Relaxed point defects in Ca2Pd4In3 (Cmce)

Each is one defect in a periodic cell, named by the atoms that it adds and removes. Nearby atoms may have rearranged, and its site needn't be the most stable one. Unless it was free, the lattice is the bulk crystal's, which may come from another functional.

One Pd vacancy (Ca12In18Pd23), relaxed in r2SCAN:
53
Lattice="-2.99 8.2451 -7.5349 5.98 0 15.0698 11.96 0 7.5349" pbc="T T T"
Pd -1.495 7.105 -5.651
In -0.006 8.238 -3.722
Pd -0.007 5.452 -3.589
Ca 6.017 6.605 -0.696
Ca 0.003 6.57 -0.526
Pd 3.014 5.469 -0.135
In 2.976 8.215 0.101
Pd 4.614 7.064 1.834
In 4.487 4.342 1.883
In 1.495 4.381 1.884
In 7.474 4.368 1.897
Pd 7.533 7.09 1.892
Ca 5.988 1.67 3.124
Pd 2.993 2.766 3.602
Pd 5.987 5.472 3.93
Ca 2.987 6.57 4.293
Ca 8.985 6.567 4.436
In 4.492 3.879 5.633
Pd 4.499 1.128 5.712
Pd 7.475 1.128 5.651
In 7.475 3.867 5.651
In 10.458 3.879 5.669
Ca 5.965 6.567 6.867
Pd 2.997 5.452 7.357
Pd 8.963 5.472 7.372
In 2.996 8.238 7.489
Pd 5.958 2.763 7.711
Pd 11.957 2.766 7.7
Ca 8.962 1.67 8.178
In 10.463 4.342 9.419
In 4.485 4.381 9.419
In 7.476 4.368 9.406
Pd 7.417 7.09 9.411
Pd 10.336 7.064 9.468
Ca 11.96 1.655 10.642
Ca 6.022 1.773 10.695
Pd 8.967 2.809 11.154
In 11.974 8.215 11.201
In 8.988 0.014 11.299
Pd 11.936 5.469 11.437
Ca 8.933 6.605 11.998
In 13.453 3.921 13.149
Pd 7.49 1.188 13.178
Pd 10.465 1.186 13.186
Pd 13.44 1.188 13.194
In 7.477 3.921 13.224
In 10.465 3.903 13.186
In 11.942 0.014 15.073
Pd 11.963 2.809 15.218
Ca 8.971 1.655 15.73
Ca 14.908 1.773 15.677
Pd 14.972 2.763 18.661
Pd 16.431 1.128 20.66
